Relaxed structures: P63/mmc Nb2GaC(0001) on P63mc AlN(11-20)

10 cells of Nb2GaC(0001) on 3 of AlN(11-20), with [1-100] along [1-100]; the film is strained by −0.8% and −4.6% in the plane and +2.3% along its normal. The learned potential PET-MAD placed the film on the substrate, for up to three pairs of terminations. DFT then relaxed up to 6 Å on each side of the interface, with the rest of the substrate held and the rest of the film rigid, and the same atoms of each slab alone.

The interface (72 Al, 20 C, 20 Ga, 72 N and 40 Nb atoms), relaxed in r2SCAN+rVV10:
224
Lattice="0 5.3721 0 -14.9154 0 0 0 0 44.8" pbc="T T F"
N -11.808 0.896 7.043
N -6.837 0.896 7.043
N -1.865 0.896 7.043
N -14.293 4.478 7.044
N -9.321 4.478 7.044
N -4.349 4.478 7.044
Al -10.046 0.734 7.214
Al -5.074 0.734 7.214
Al -0.102 0.734 7.214
Al -12.53 4.64 7.211
Al -7.559 4.64 7.211
Al -2.587 4.64 7.211
Al -12.428 1.804 8.526
Al -7.456 1.804 8.526
Al -2.484 1.804 8.526
Al -9.943 3.568 8.525
Al -4.971 3.568 8.525
Al 0.001 3.568 8.525
N -14.324 1.79 8.563
N -9.353 1.79 8.563
N -4.381 1.79 8.563
N -11.838 3.582 8.562
N -6.867 3.582 8.562
N -1.895 3.582 8.562
N -11.853 0.905 10.119
Al -9.953 0.891 10.138
N -6.881 0.905 10.119
Al -4.981 0.891 10.138
N -1.909 0.905 10.119
Al -0.009 0.891 10.138
N -14.338 4.468 10.118
Al -12.438 4.482 10.137
N -9.366 4.468 10.118
Al -7.466 4.482 10.137
N -4.395 4.468 10.118
Al -2.494 4.482 10.137
N -14.333 1.79 11.671
Al -12.438 1.794 11.673
N -9.361 1.79 11.671
Al -7.466 1.794 11.673
N -4.39 1.79 11.671
Al -2.494 1.794 11.673
N -11.848 3.582 11.671
Al -9.952 3.579 11.673
N -6.876 3.582 11.671
Al -4.98 3.579 11.673
N -1.904 3.582 11.671
Al -0.009 3.579 11.673
N -11.849 0.895 13.22
Al -9.952 0.895 13.22
N -6.878 0.895 13.22
Al -4.98 0.895 13.22
N -1.906 0.895 13.22
Al -0.008 0.895 13.22
N -14.335 4.477 13.22
Al -12.438 4.477 13.22
N -9.364 4.477 13.22
Al -7.466 4.477 13.22
N -4.392 4.477 13.22
Al -2.494 4.477 13.22
N -14.335 1.791 14.77
Al -12.438 1.791 14.77
N -9.364 1.791 14.77
Al -7.466 1.791 14.77
N -4.392 1.791 14.77
Al -2.494 1.791 14.77
N -11.849 3.581 14.77
Al -9.952 3.581 14.77
N -6.878 3.581 14.77
Al -4.98 3.581 14.77
N -1.906 3.581 14.77
Al -0.008 3.581 14.77
N -11.849 0.895 16.321
Al -9.952 0.895 16.321
N -6.878 0.895 16.321
Al -4.98 0.895 16.321
N -1.906 0.895 16.321
Al -0.008 0.895 16.321
N -14.335 4.477 16.321
Al -12.438 4.477 16.321
N -9.364 4.477 16.321
Al -7.466 4.477 16.321
N -4.392 4.477 16.321
Al -2.494 4.477 16.321
N -14.335 1.791 17.872
Al -12.438 1.791 17.872
N -9.364 1.791 17.872
Al -7.466 1.791 17.872
N -4.392 1.791 17.872
Al -2.494 1.791 17.872
N -11.849 3.581 17.872
Al -9.952 3.581 17.872
N -6.878 3.581 17.872
Al -4.98 3.581 17.872
N -1.906 3.581 17.872
Al -0.008 3.581 17.872
N -11.847 0.894 19.42
Al -9.951 0.906 19.439
N -6.884 0.914 19.439
Al -4.986 0.907 19.436
N -1.901 0.878 19.399
Al 0.001 0.885 19.438
N -14.318 4.471 19.42
Al -12.426 4.473 19.428
N -9.364 4.483 19.427
N -4.405 4.483 19.419
Al -2.505 4.476 19.377
Al -7.467 4.486 19.453
Al -2.491 1.774 20.933
N -1.868 3.53 20.854
Al -14.9 3.554 20.949
N -14.325 1.762 21.027
Al -12.427 1.771 20.978
N -9.381 1.813 21.009
Al -7.486 1.822 20.981
N -4.387 1.809 20.994
N -11.864 3.572 20.986
Al -9.96 3.61 20.984
Al -5.003 3.591 20.972
N -6.889 3.616 21.058
Al -2.453 4.449 22.314
N -1.868 0.809 22.417
N -4.342 4.538 22.435
N -11.87 0.827 22.508
N -6.856 0.947 22.518
N -14.395 4.43 22.548
N -9.333 4.539 22.507
Al -14.912 0.873 22.613
Al -9.962 0.934 22.601
Al -4.988 0.923 22.569
Al -12.481 4.417 22.577
Al -7.444 4.536 22.676
N -2.17 3.344 23.814
Al -2.494 1.496 24.013
Al -12.448 1.734 24.027
Al -7.409 1.887 24.011
N -11.821 3.444 23.995
Al -9.985 3.631 23.975
Al -0.314 3.615 24.03
Al -4.101 3.654 24.026
N -9.315 1.855 24.139
N -4.419 1.757 24.166
N -14.415 1.729 24.333
N -7.058 3.789 24.428
Nb -5.591 2.909 26.041
Nb -4.007 0.449 26.147
Nb -6.994 0.218 26.189
Nb -9.967 0.492 26.156
Nb -0.923 0.485 26.185
Nb -8.462 3 26.157
Nb -11.547 3.213 26.211
Nb -2.436 3.199 26.229
Nb -13.047 0.48 26.304
Nb -14.412 3.092 26.386
C -6.997 2.093 27.432
C -10.016 2.224 27.428
C -3.977 2.223 27.375
C -8.508 4.824 27.391
C -5.484 4.781 27.361
C -11.463 4.938 27.445
C -2.51 4.93 27.428
C -1.03 2.217 27.515
C -12.925 2.197 27.574
C -14.47 4.883 27.573
Nb -8.492 1.244 28.681
Nb -5.49 1.244 28.66
Nb -11.438 1.283 28.733
Nb -2.531 1.278 28.699
Nb -6.986 3.913 28.706
Nb -4.031 3.942 28.666
Nb -9.96 3.958 28.683
Nb -14.467 1.299 28.804
Nb -12.933 4.002 28.775
Nb -1.055 3.998 28.768
Ga -12.958 0.358 30.934
Ga -9.975 0.358 30.934
Ga -6.992 0.358 30.934
Ga -4.009 0.358 30.934
Ga -1.026 0.358 30.934
Ga -14.449 3.044 30.934
Ga -11.466 3.044 30.934
Ga -8.483 3.044 30.934
Ga -5.5 3.044 30.934
Ga -2.517 3.044 30.934
Nb -14.45 1.269 33.132
Nb -11.467 1.269 33.132
Nb -8.484 1.269 33.132
Nb -5.501 1.269 33.132
Nb -2.518 1.269 33.132
Nb -12.959 3.955 33.132
Nb -9.976 3.955 33.132
Nb -6.992 3.955 33.132
Nb -4.009 3.955 33.132
Nb -1.026 3.955 33.132
C -12.96 2.176 34.405
C -9.977 2.176 34.405
C -6.993 2.176 34.405
C -4.01 2.176 34.405
C -1.027 2.176 34.405
C -14.451 4.862 34.405
C -11.468 4.862 34.405
C -8.485 4.862 34.405
C -5.502 4.862 34.405
C -2.519 4.862 34.405
Nb -12.958 0.396 35.66
Nb -9.975 0.396 35.66
Nb -6.992 0.396 35.66
Nb -4.009 0.396 35.66
Nb -1.026 0.396 35.66
Nb -14.45 3.082 35.66
Nb -11.467 3.082 35.66
Nb -8.484 3.082 35.66
Nb -5.501 3.082 35.66
Nb -2.518 3.082 35.66
Ga -14.446 1.3 37.829
Ga -11.463 1.3 37.829
Ga -8.48 1.3 37.829
Ga -5.497 1.3 37.829
Ga -2.514 1.3 37.829
Ga -12.955 3.986 37.829
Ga -9.972 3.986 37.829
Ga -6.989 3.986 37.829
Ga -4.006 3.986 37.829
Ga -1.023 3.986 37.829

The strained slab of P63/mmc Nb2GaC(0001) alone (20 C, 20 Ga and 40 Nb atoms), relaxed in r2SCAN+rVV10:
80
Lattice="0 5.3721 0 -14.9154 0 0 0 0 25.6" pbc="T T F"
Nb -12.963 0.426 6.99
Nb -9.98 0.426 6.99
Nb -6.996 0.426 6.99
Nb -4.013 0.426 6.99
Nb -1.03 0.426 6.99
Nb -14.454 3.112 6.99
Nb -11.471 3.112 6.99
Nb -8.488 3.112 6.99
Nb -5.505 3.112 6.99
Nb -2.522 3.112 6.99
C -12.963 2.208 8.2
C -9.979 2.208 8.2
C -6.996 2.208 8.2
C -4.013 2.208 8.2
C -1.03 2.208 8.2
C -14.454 4.894 8.199
C -11.471 4.894 8.2
C -8.488 4.894 8.2
C -5.505 4.894 8.2
C -2.522 4.894 8.2
Nb -14.454 1.304 9.479
Nb -11.471 1.304 9.479
Nb -8.488 1.304 9.479
Nb -5.505 1.304 9.479
Nb -2.522 1.304 9.479
Nb -12.963 3.99 9.479
Nb -9.98 3.99 9.479
Nb -6.996 3.99 9.479
Nb -4.013 3.99 9.479
Nb -1.03 3.99 9.479
Ga -12.962 0.38 11.694
Ga -9.979 0.38 11.694
Ga -6.996 0.38 11.694
Ga -4.013 0.38 11.694
Ga -1.03 0.38 11.694
Ga -14.454 3.066 11.694
Ga -11.471 3.066 11.694
Ga -8.488 3.066 11.694
Ga -5.505 3.066 11.694
Ga -2.522 3.066 11.694
Nb -14.455 1.291 13.893
Nb -11.472 1.291 13.893
Nb -8.488 1.291 13.893
Nb -5.505 1.291 13.893
Nb -2.522 1.291 13.893
Nb -12.963 3.977 13.893
Nb -9.98 3.977 13.893
Nb -6.997 3.977 13.893
Nb -4.014 3.977 13.893
Nb -1.031 3.977 13.893
C -12.964 2.198 15.166
C -9.981 2.198 15.166
C -6.998 2.198 15.166
C -4.015 2.198 15.166
C -1.032 2.198 15.166
C -14.456 4.884 15.166
C -11.472 4.884 15.166
C -8.489 4.884 15.166
C -5.506 4.884 15.166
C -2.523 4.884 15.166
Nb -12.963 0.418 16.42
Nb -9.98 0.418 16.42
Nb -6.997 0.418 16.42
Nb -4.013 0.418 16.42
Nb -1.03 0.418 16.42
Nb -14.454 3.104 16.42
Nb -11.471 3.104 16.42
Nb -8.488 3.104 16.42
Nb -5.505 3.104 16.42
Nb -2.522 3.104 16.42
Ga -14.451 1.322 18.59
Ga -11.468 1.322 18.59
Ga -8.485 1.322 18.59
Ga -5.502 1.322 18.59
Ga -2.519 1.322 18.59
Ga -12.959 4.008 18.59
Ga -9.976 4.008 18.59
Ga -6.993 4.008 18.59
Ga -4.01 4.008 18.59
Ga -1.027 4.008 18.59

The interface (72 Al, 20 C, 20 Ga, 72 N and 40 Nb atoms), relaxed in r2SCAN+rVV10:
224
Lattice="0 5.3721 0 -14.9154 0 0 0 0 44.8" pbc="T T F"
N -11.808 0.896 7.1
N -6.837 0.896 7.1
N -1.865 0.896 7.1
N -14.293 4.478 7.101
N -9.321 4.478 7.101
N -4.349 4.478 7.101
Al -10.046 0.734 7.271
Al -5.074 0.734 7.271
Al -0.102 0.734 7.271
Al -12.53 4.64 7.268
Al -7.559 4.64 7.268
Al -2.587 4.64 7.268
N -14.324 1.79 8.62
Al -12.428 1.804 8.583
N -9.353 1.79 8.62
Al -7.456 1.804 8.583
N -4.381 1.79 8.62
Al -2.484 1.804 8.583
N -11.838 3.582 8.618
Al -9.943 3.568 8.582
N -6.867 3.582 8.618
Al -4.971 3.568 8.582
N -1.895 3.582 8.618
Al 0.001 3.568 8.582
N -11.853 0.905 10.176
Al -9.953 0.891 10.195
N -6.881 0.905 10.176
Al -4.981 0.891 10.195
N -1.909 0.905 10.176
Al -0.009 0.891 10.195
N -14.338 4.468 10.175
Al -12.438 4.482 10.194
N -9.366 4.468 10.175
Al -7.466 4.482 10.194
N -4.395 4.468 10.175
Al -2.494 4.482 10.194
N -14.333 1.79 11.728
Al -12.438 1.794 11.73
N -9.361 1.79 11.728
Al -7.466 1.794 11.73
N -4.39 1.79 11.728
Al -2.494 1.794 11.73
N -11.848 3.582 11.727
Al -9.952 3.579 11.73
N -6.876 3.582 11.727
Al -4.98 3.579 11.73
N -1.904 3.582 11.727
Al -0.009 3.579 11.73
N -11.849 0.895 13.277
Al -9.952 0.895 13.277
N -6.878 0.895 13.277
Al -4.98 0.895 13.277
N -1.906 0.895 13.277
Al -0.008 0.895 13.277
N -14.335 4.477 13.277
Al -12.438 4.477 13.277
N -9.364 4.477 13.277
Al -7.466 4.477 13.277
N -4.392 4.477 13.277
Al -2.494 4.477 13.277
N -14.335 1.791 14.827
Al -12.438 1.791 14.827
N -9.364 1.791 14.827
Al -7.466 1.791 14.827
N -4.392 1.791 14.827
Al -2.494 1.791 14.827
N -11.849 3.581 14.827
Al -9.952 3.581 14.827
N -6.878 3.581 14.827
Al -4.98 3.581 14.827
N -1.906 3.581 14.827
Al -0.008 3.581 14.827
N -11.849 0.895 16.378
Al -9.952 0.895 16.378
N -6.878 0.895 16.378
Al -4.98 0.895 16.378
N -1.906 0.895 16.378
Al -0.008 0.895 16.378
N -14.335 4.477 16.378
Al -12.438 4.477 16.378
N -9.364 4.477 16.378
Al -7.466 4.477 16.378
N -4.392 4.477 16.378
Al -2.494 4.477 16.378
N -14.335 1.791 17.929
Al -12.438 1.791 17.929
N -9.364 1.791 17.929
Al -7.466 1.791 17.929
N -4.392 1.791 17.929
Al -2.494 1.791 17.929
N -11.849 3.581 17.929
Al -9.952 3.581 17.929
N -6.878 3.581 17.929
Al -4.98 3.581 17.929
N -1.906 3.581 17.929
Al -0.008 3.581 17.929
N -11.85 0.904 19.483
Al -9.952 0.897 19.473
N -6.872 0.898 19.48
Al -4.977 0.897 19.488
N -1.908 0.894 19.476
Al -0.009 0.893 19.484
N -14.333 4.474 19.481
Al -12.437 4.483 19.487
N -9.363 4.48 19.474
Al -7.464 4.479 19.488
N -4.391 4.476 19.482
Al -2.493 4.475 19.478
N -14.336 1.783 21.041
Al -12.445 1.814 21.023
N -9.361 1.798 21.012
Al -7.468 1.797 21.023
Al -2.488 1.786 21.027
Al -9.948 3.585 21.02
N -6.873 3.587 21.05
Al -4.982 3.579 21.021
N -1.906 3.576 21.027
Al -0.01 3.572 21.024
N -4.392 1.787 21.06
N -11.851 3.606 21.062
Al -9.96 0.889 22.549
N -9.328 4.494 22.543
Al -14.889 0.87 22.619
N -11.838 0.927 22.567
N -6.892 0.903 22.578
Al -5.009 0.891 22.62
N -1.869 0.874 22.551
N -14.345 4.454 22.582
Al -12.459 4.531 22.617
Al -7.441 4.488 22.63
N -4.381 4.496 22.568
Al -2.491 4.479 22.578
Al -4.922 3.517 24.032
Al -2.478 1.738 24.078
N -14.182 1.797 24.097
N -9.472 1.816 24.07
Al -7.559 1.799 24.091
Al -12.329 1.931 24.068
N -6.768 3.531 24.13
N -1.988 3.531 24.096
Al -0.077 3.518 24.085
Al -9.925 3.63 24.069
N -4.357 1.762 24.155
N -11.808 3.723 24.181
Ga -10.2 1.398 26
Ga -2.646 3.962 26.032
Ga -13.966 1.355 26.077
Ga -4.556 1.357 26.099
Ga -6.575 3.786 26.147
Ga -12.03 4.348 26.086
Ga -7.265 1.011 26.313
Ga -1.723 1.085 26.29
Ga -14.786 4.146 26.346
Ga -9.161 4.198 26.289
Nb -4.543 4.887 28.23
Nb -9.006 2.238 28.342
Nb -11.999 2.25 28.254
Nb -6.02 2.216 28.376
Nb -3.051 2.231 28.364
Nb -0.077 2.235 28.367
Nb -7.533 4.879 28.433
Nb -1.554 4.884 28.422
Nb -13.46 4.958 28.411
Nb -10.526 4.963 28.396
C -6.003 0.429 29.609
C -3.077 0.438 29.597
C -11.993 0.518 29.64
C -9.018 0.467 29.642
C -0.064 0.462 29.649
C -13.473 3.147 29.6
C -10.517 3.151 29.584
C -4.538 3.153 29.607
C -7.518 3.111 29.657
C -1.563 3.119 29.659
Nb -13.488 1.392 30.898
Nb -10.502 1.393 30.891
Nb -7.514 1.353 30.905
Nb -4.539 1.352 30.88
Nb -1.567 1.354 30.907
Nb -9.022 4.045 30.906
Nb -6.019 4.044 30.897
Nb -3.062 4.046 30.892
Nb -0.056 4.047 30.908
Nb -11.993 4.067 30.886
Ga -11.997 2.284 33.098
Ga -9.014 2.284 33.098
Ga -6.031 2.284 33.098
Ga -3.048 2.284 33.098
Ga -0.065 2.284 33.098
Ga -13.489 4.97 33.098
Ga -10.505 4.97 33.098
Ga -7.522 4.97 33.098
Ga -4.539 4.97 33.098
Ga -1.556 4.97 33.098
Nb -13.486 1.371 35.299
Nb -10.503 1.371 35.299
Nb -7.52 1.371 35.299
Nb -4.537 1.371 35.299
Nb -1.553 1.371 35.299
Nb -11.994 4.057 35.299
Nb -9.011 4.057 35.299
Nb -6.028 4.057 35.299
Nb -3.045 4.057 35.299
Nb -0.062 4.057 35.299
C -11.995 0.459 36.6
C -9.012 0.459 36.6
C -6.029 0.459 36.6
C -3.046 0.459 36.6
C -0.063 0.459 36.6
C -13.487 3.145 36.6
C -10.504 3.145 36.6
C -7.521 3.145 36.6
C -4.538 3.145 36.6
C -1.555 3.145 36.6
Nb -11.994 2.238 37.78
Nb -9.011 2.238 37.78
Nb -6.028 2.238 37.78
Nb -3.045 2.238 37.78
Nb -0.062 2.238 37.78
Nb -13.486 4.924 37.78
Nb -10.503 4.924 37.78
Nb -7.52 4.924 37.78
Nb -4.537 4.924 37.78
Nb -1.554 4.924 37.78

The strained slab of P63/mmc Nb2GaC(0001) alone (20 C, 20 Ga and 40 Nb atoms), relaxed in r2SCAN+rVV10:
80
Lattice="0 5.3721 0 -14.9154 0 0 0 0 25.6" pbc="T T F"
Ga -13.475 1.357 6.96
Ga -10.492 1.357 6.96
Ga -7.509 1.357 6.96
Ga -4.526 1.357 6.96
Ga -1.543 1.357 6.96
Ga -11.983 4.043 6.96
Ga -9 4.043 6.96
Ga -6.017 4.043 6.96
Ga -3.034 4.043 6.96
Ga -0.051 4.043 6.96
Nb -11.985 2.268 9.178
Nb -9.001 2.268 9.178
Nb -6.018 2.268 9.178
Nb -3.035 2.268 9.178
Nb -0.052 2.268 9.178
Nb -13.476 4.954 9.178
Nb -10.493 4.954 9.178
Nb -7.51 4.954 9.178
Nb -4.527 4.954 9.178
Nb -1.544 4.954 9.178
C -11.985 0.494 10.442
C -9.001 0.494 10.442
C -6.018 0.494 10.442
C -3.035 0.494 10.442
C -0.052 0.494 10.442
C -13.476 3.18 10.442
C -10.493 3.18 10.442
C -7.51 3.18 10.442
C -4.527 3.18 10.442
C -1.544 3.18 10.442
Nb -13.476 1.403 11.706
Nb -10.493 1.403 11.706
Nb -7.51 1.403 11.706
Nb -4.527 1.403 11.706
Nb -1.544 1.403 11.706
Nb -11.984 4.089 11.706
Nb -9.001 4.089 11.706
Nb -6.018 4.089 11.706
Nb -3.035 4.089 11.706
Nb -0.052 4.089 11.706
Ga -11.986 2.323 13.907
Ga -9.002 2.323 13.907
Ga -6.019 2.323 13.907
Ga -3.036 2.323 13.907
Ga -0.053 2.323 13.907
Ga -13.477 5.009 13.907
Ga -10.494 5.009 13.907
Ga -7.511 5.009 13.907
Ga -4.528 5.009 13.907
Ga -1.545 5.009 13.907
Nb -13.474 1.409 16.107
Nb -10.491 1.409 16.107
Nb -7.508 1.409 16.107
Nb -4.525 1.409 16.107
Nb -1.542 1.409 16.107
Nb -11.983 4.095 16.107
Nb -9 4.095 16.107
Nb -6.017 4.095 16.107
Nb -3.034 4.095 16.107
Nb -0.05 4.095 16.107
C -11.984 0.497 17.408
C -9.001 0.497 17.408
C -6.018 0.497 17.408
C -3.035 0.497 17.408
C -0.051 0.497 17.408
C -13.475 3.183 17.408
C -10.492 3.183 17.408
C -7.509 3.183 17.408
C -4.526 3.183 17.408
C -1.543 3.183 17.408
Nb -11.983 2.276 18.588
Nb -9 2.276 18.588
Nb -6.017 2.276 18.588
Nb -3.034 2.276 18.588
Nb -0.051 2.276 18.588
Nb -13.474 4.962 18.588
Nb -10.491 4.962 18.588
Nb -7.508 4.962 18.588
Nb -4.525 4.962 18.588
Nb -1.542 4.962 18.588
